Relaxed structures: Im-3m Ta(110) on P63/mmc BaAgP(11-20)

9 cells of Ta(110) on 1 of BaAgP(11-20), with [1-12] along [1-100]; the film is strained by +3.6% and −3.8% in the plane and +0.4% along its normal. The learned potential PET-MAD placed the film on the substrate, for up to three pairs of terminations. DFT then relaxed up to 6 Å on each side of the interface, with the rest of the substrate held and the rest of the film rigid, and the same atoms of each slab alone.

The interface (20 Ag, 20 Ba, 20 P and 45 Ta atoms), relaxed in r2SCAN+rVV10:
105
Lattice="7.7661 0 0 0 8.8647 0 0 0 46.08" pbc="T T F"
Ba 3.886 0.001 7.14
Ba 3.882 4.432 7.14
P 6.258 2.217 7.175
P 1.51 6.65 7.178
Ag 0.922 2.215 7.435
Ag 6.843 6.64 7.436
P 2.619 2.22 9.343
P 5.149 6.652 9.341
Ba 0 8.863 9.448
Ag 5.209 2.216 9.455
Ba 7.764 4.43 9.455
Ag 2.56 6.647 9.457
Ba 3.883 0 11.664
Ag 1.294 2.216 11.664
P 6.472 2.216 11.664
Ba 3.883 4.432 11.664
P 1.294 6.649 11.664
Ag 6.472 6.649 11.664
Ba 0 0 13.906
P 2.589 2.216 13.906
Ag 5.177 2.216 13.906
Ba 0 4.432 13.906
Ag 2.589 6.649 13.906
P 5.177 6.649 13.906
Ba 3.883 0 16.148
Ag 1.294 2.216 16.148
P 6.472 2.216 16.148
Ba 3.883 4.432 16.148
P 1.294 6.649 16.148
Ag 6.472 6.649 16.148
Ba 0 0 18.39
P 2.589 2.216 18.39
Ag 5.177 2.216 18.39
Ba 0 4.432 18.39
Ag 2.589 6.649 18.39
P 5.177 6.649 18.39
Ba 3.883 0 20.632
Ag 1.294 2.216 20.632
P 6.472 2.216 20.632
Ba 3.883 4.432 20.632
P 1.294 6.649 20.632
Ag 6.472 6.649 20.632
P 2.651 2.201 22.838
Ba 7.722 4.468 22.81
Ba 0.008 8.828 22.809
Ag 5.168 2.188 22.859
Ag 2.634 6.61 22.853
P 5.16 6.643 22.903
Ag 1.235 2.283 24.831
P 6.408 2.093 25.033
P 1.353 6.514 25.011
Ag 6.453 6.736 25.084
Ba 3.866 8.801 25.319
Ba 3.914 4.371 25.369
Ba 0.38 0.045 26.873
Ba 7.586 4.342 26.895
Ag 2.304 6.327 27.429
Ag 5.387 1.913 27.469
P 2.578 2.494 27.812
P 5.535 7.246 27.783
Ta 3.875 0.65 29.561
Ta 4.024 3.682 29.609
Ta 6.591 5.73 29.733
Ta 3.961 6.568 29.655
Ta 6.542 8.671 29.746
Ta 1.296 1.625 29.798
Ta 1.426 4.566 29.765
Ta 6.571 2.76 29.902
Ta 1.37 7.563 29.889
Ta 5.227 1.677 32.006
Ta 2.687 2.68 31.984
Ta 5.275 4.645 32.003
Ta 2.682 5.637 32.002
Ta 5.264 7.588 31.999
Ta 2.692 8.599 32.022
Ta 0.065 0.706 32.094
Ta 0.114 3.668 32.09
Ta 0.08 6.627 32.08
Ta 3.971 0.714 34.346
Ta 1.382 1.699 34.346
Ta 6.56 2.684 34.346
Ta 3.971 3.669 34.346
Ta 1.382 4.654 34.346
Ta 6.56 5.638 34.346
Ta 3.971 6.623 34.346
Ta 1.382 7.608 34.346
Ta 6.56 8.593 34.346
Ta 0.088 0.714 36.713
Ta 5.265 1.699 36.713
Ta 2.677 2.684 36.713
Ta 0.088 3.668 36.713
Ta 5.265 4.653 36.713
Ta 2.677 5.638 36.713
Ta 0.088 6.623 36.713
Ta 5.265 7.608 36.713
Ta 2.677 8.593 36.713
Ta 3.971 0.71 38.932
Ta 1.382 1.695 38.932
Ta 6.56 2.68 38.932
Ta 3.971 3.665 38.932
Ta 1.382 4.65 38.932
Ta 6.56 5.635 38.932
Ta 3.971 6.62 38.932
Ta 1.382 7.605 38.932
Ta 6.56 8.59 38.932

The slab of P63/mmc BaAgP(11-20) alone (20 Ag, 20 Ba and 20 P atoms), relaxed in r2SCAN+rVV10:
60
Lattice="7.7661 0 0 0 8.8647 0 0 0 33.6" pbc="T T F"
Ba 3.886 0.001 6.677
P 6.258 2.217 6.712
Ba 3.882 4.432 6.678
P 1.51 6.65 6.715
Ag 0.922 2.215 6.972
Ag 6.843 6.64 6.973
P 2.619 2.22 8.88
P 5.149 6.652 8.878
Ag 5.209 2.216 8.992
Ba 7.764 4.43 8.992
Ag 2.56 6.647 8.994
Ba 0 8.863 8.985
Ba 3.883 0 11.201
Ag 1.294 2.216 11.201
P 6.472 2.216 11.201
Ba 3.883 4.432 11.201
P 1.294 6.649 11.201
Ag 6.472 6.649 11.201
Ba 0 0 13.443
P 2.589 2.216 13.443
Ag 5.177 2.216 13.443
Ba 0 4.432 13.443
Ag 2.589 6.649 13.443
P 5.177 6.649 13.443
Ba 3.883 0 15.685
Ag 1.294 2.216 15.685
P 6.472 2.216 15.685
Ba 3.883 4.432 15.685
P 1.294 6.649 15.685
Ag 6.472 6.649 15.685
Ba 0 0 17.927
P 2.589 2.216 17.927
Ag 5.177 2.216 17.927
Ba 0 4.432 17.927
Ag 2.589 6.649 17.927
P 5.177 6.649 17.927
Ba 3.883 0 20.169
Ag 1.294 2.216 20.169
P 6.472 2.216 20.169
Ba 3.883 4.432 20.169
P 1.294 6.649 20.169
Ag 6.472 6.649 20.169
Ba 0 0 22.42
P 2.581 2.217 22.373
Ag 5.187 2.216 22.424
Ba 0 4.433 22.42
Ag 2.579 6.649 22.425
P 5.185 6.65 22.373
Ba 3.883 0.001 24.62
Ag 1.318 2.217 24.592
Ba 3.883 4.433 24.62
Ag 6.448 6.65 24.593
P 6.507 2.217 24.73
P 1.26 6.649 24.73
Ag 4.822 2.217 26.633
Ag 2.945 6.648 26.633
Ba 0.002 0.002 26.91
P 2.387 2.22 26.853
Ba 7.765 4.434 26.911
P 5.379 6.653 26.853

The strained slab of Im-3m Ta(110) alone (45 Ta atoms), relaxed in r2SCAN+rVV10:
45
Lattice="7.7661 0 0 0 8.8647 0 0 0 22.4" pbc="T T F"
Ta 3.982 0.658 6.643
Ta 1.393 1.643 6.643
Ta 6.571 2.628 6.643
Ta 3.982 3.612 6.643
Ta 1.394 4.599 6.643
Ta 6.571 5.582 6.643
Ta 3.981 6.568 6.643
Ta 1.393 7.551 6.643
Ta 6.571 8.539 6.643
Ta 0.099 0.657 8.887
Ta 5.277 1.642 8.887
Ta 2.688 2.627 8.887
Ta 0.099 3.612 8.887
Ta 5.277 4.597 8.887
Ta 2.688 5.582 8.887
Ta 0.099 6.567 8.887
Ta 5.277 7.552 8.886
Ta 2.688 8.537 8.887
Ta 3.983 0.657 11.201
Ta 1.394 1.642 11.201
Ta 6.571 2.627 11.201
Ta 3.983 3.612 11.201
Ta 1.394 4.597 11.201
Ta 6.571 5.582 11.201
Ta 3.983 6.567 11.201
Ta 1.394 7.551 11.201
Ta 6.571 8.537 11.201
Ta 0.099 0.657 13.569
Ta 5.277 1.642 13.569
Ta 2.688 2.627 13.569
Ta 0.099 3.612 13.569
Ta 5.277 4.597 13.569
Ta 2.688 5.582 13.569
Ta 0.099 6.566 13.569
Ta 5.277 7.551 13.569
Ta 2.688 8.536 13.569
Ta 3.983 0.653 15.787
Ta 1.394 1.638 15.787
Ta 6.571 2.623 15.787
Ta 3.983 3.608 15.787
Ta 1.394 4.593 15.787
Ta 6.571 5.578 15.787
Ta 3.983 6.563 15.787
Ta 1.394 7.548 15.787
Ta 6.571 8.533 15.787
